Relaxed point defects in GeCd14Se16 (Cm)

Each is one defect in a periodic cell, named by the atoms that it adds and removes. Nearby atoms may have rearranged, and its site needn't be the most stable one. Unless it was free, the lattice is the bulk crystal's, which may come from another functional.

One interstitial Cu atom (Cd28CuGe2Se32, net moment 0.8 μB), relaxed in r2SCAN+rVV10 with the lattice free:
63
Lattice="-12.043 0 -0.0032 -0.0019 -8.5317 -8.5607 0.0019 -8.5317 8.5607" pbc="T T T"
Cd -9.153 -10.598 -6.465
Se -10.879 -8.53 -6.517
Se -4.531 -8.53 -6.488
Cd -9.153 -6.462 -6.465
Cd -2.928 -10.61 -6.241
Cd -2.928 -6.45 -6.241
Cd -0.124 -12.638 -4.285
Se -7.596 -10.666 -4.325
Se -1.304 -10.348 -4.28
Cd -6.063 -8.53 -4.344
Se -1.304 -6.712 -4.28
Se -7.596 -6.395 -4.325
Cd -0.124 -4.422 -4.285
Se -10.749 -8.53 -2.441
Cd -2.915 -10.678 -2.291
Cd -2.915 -6.383 -2.291
Cd -8.986 -14.864 -2.183
Se -10.534 -12.769 -2.183
Se -4.499 -12.794 -2.171
Cd -9.129 -10.505 -2.161
Cd -9.129 -6.556 -2.161
Se -10.534 -4.291 -2.183
Se -4.499 -4.267 -2.171
Cd -8.986 -2.196 -2.183
Se -4.57 -8.53 -2.113
Cd -11.993 -8.53 -0.172
Se -1.414 -15.119 -0.041
Se -7.549 -14.917 0.007
Cd -12 -12.782 -0.022
Cd -5.986 -12.792 -0.011
Se -1.537 -10.68 -0.023
Se -7.481 -10.558 -0.014
Ge -5.968 -8.53 0.023
Se -7.481 -6.502 -0.014
Se -1.537 -6.381 -0.023
Cd -12 -4.278 -0.022
Cd -5.986 -4.269 -0.011
Se -7.549 -2.143 0.007
Se -1.414 -1.942 -0.041
Se -4.484 -12.848 2.138
Cd -3.067 -10.63 2.108
Se -10.579 -8.53 2.095
Cd -3.067 -6.431 2.108
Se -4.484 -4.212 2.138
Se -10.553 -12.776 2.153
Cd -9.011 -10.639 2.213
Se -4.707 -8.53 2.229
Cd -9.011 -6.421 2.213
Se -10.553 -4.285 2.153
Se -1.516 -10.698 4.246
Cu -6.046 -8.53 4.219
Cd -0.061 -8.53 4.231
Se -1.516 -6.363 4.246
Cd -6.091 -12.746 4.257
Se -7.444 -10.493 4.286
Se -7.444 -6.567 4.286
Cd -6.091 -4.315 4.257
Se -4.673 -8.53 6.198
Cd -3.082 -10.575 6.341
Cd -3.082 -6.486 6.341
Se -10.65 -8.53 6.551
Ge -12.02 -8.53 8.542
Cd -6.004 -8.53 8.45
